Relaxed structures: YV4Fe8

In YV4Fe8, one V atom in 8 was replaced by Ti, Mn or Ta. All runs used one cell of 26 atoms, in which the atoms and the lattice relaxed.

Ti substituting for V in YV4Fe8 (I4/mmm), 1 in 8, spin-polarized, relaxed in PBEsol (doubtful):
26
Lattice="4.1691 -4.164 2.3194 4.1691 4.164 -2.3194 -4.1691 4.1653 6.9606" pbc="T T T"
Ti 2.946 0 0
V 5.444 0 0
Y 8.334 0 0
Fe 4.169 2.307 0.002
Fe 2.302 4.178 -0.004
Fe 6.245 -2.058 1.15
Fe 2.079 2.111 1.17
V 4.165 -1.208 2.321
Fe 1.857 0.006 2.347
V 4.17 1.206 2.32
Fe 0 1.879 2.323
V 1.207 4.165 2.321
Y 4.166 4.165 2.321
Fe 2.085 -2.076 3.484
Fe -2.082 2.082 3.477
Fe 2.087 2.083 3.484
Fe 2.079 6.218 3.471
V 2.965 0.001 4.64
Fe 4.169 2.287 4.638
V 0.001 2.959 4.641
Fe 2.302 4.151 4.645
V -0.004 5.373 4.639
Fe 2.085 2.077 5.796
Fe 2.076 6.224 5.811
Fe 1.857 -0.005 6.933
Fe 0 1.858 6.958

Mn substituting for V in YV4Fe8 (I4/mmm), 1 in 8, spin-polarized, relaxed in PBEsol (doubtful):
26
Lattice="4.1253 -4.1282 2.3264 4.1253 4.1282 -2.3264 -4.1253 4.129 6.9807" pbc="T T T"
Y 0.015 0 0
Mn 2.983 0 0
V 5.204 0 0
Fe 4.133 2.291 -0.001
Fe 2.266 4.11 -0.001
Fe 2.079 -2.033 1.155
Fe 2.07 2.026 1.153
Fe 6.189 2.05 1.16
V 4.136 -1.198 2.327
Fe 1.867 -0.003 2.322
V 4.12 1.192 2.326
Fe -0.004 1.839 2.326
V 1.184 4.129 2.327
Y 4.12 4.129 2.327
Fe 2.056 2.072 3.489
Fe 6.181 2.057 3.492
V 2.925 0 4.654
Fe 4.121 2.29 4.654
V -0.006 2.937 4.655
Fe 2.266 4.147 4.656
V 0.01 5.327 4.654
Fe -2.055 2.103 5.828
Fe 2.063 2.079 5.821
Fe -2.047 6.162 5.826
Fe 1.867 0.004 6.986
Fe 0.008 1.838 6.982

Ta substituting for V in YV4Fe8 (I4/mmm), 1 in 8, spin-polarized, relaxed in PBEsol (doubtful):
26
Lattice="4.1736 -4.1705 2.3281 4.1736 4.1705 -2.3281 -4.1736 4.1709 6.9852" pbc="T T T"
Ta 2.952 0 0
V 5.472 0 0
Y 8.323 0 0
Fe 4.179 2.328 0.003
Fe 2.301 4.187 0.004
Fe 6.245 -2.047 1.15
Fe 2.075 2.129 1.182
V 4.173 -1.21 2.345
V 4.181 1.214 2.345
Fe 0 1.881 2.332
V 1.208 4.171 2.329
Y 4.169 4.171 2.329
Fe 1.859 0.004 2.365
Fe 2.088 -2.077 3.5
Fe -2.083 2.087 3.489
Fe 2.091 2.084 3.496
Fe 2.075 6.212 3.475
V 0.007 2.957 4.64
V -0.001 5.381 4.64
V 2.965 0 4.657
Fe 4.173 2.29 4.653
Fe 2.301 4.154 4.653
Fe 2.088 2.077 5.813
Fe 2.072 6.218 5.835
Fe 1.859 -0.004 6.948
Fe 0.005 1.843 6.982
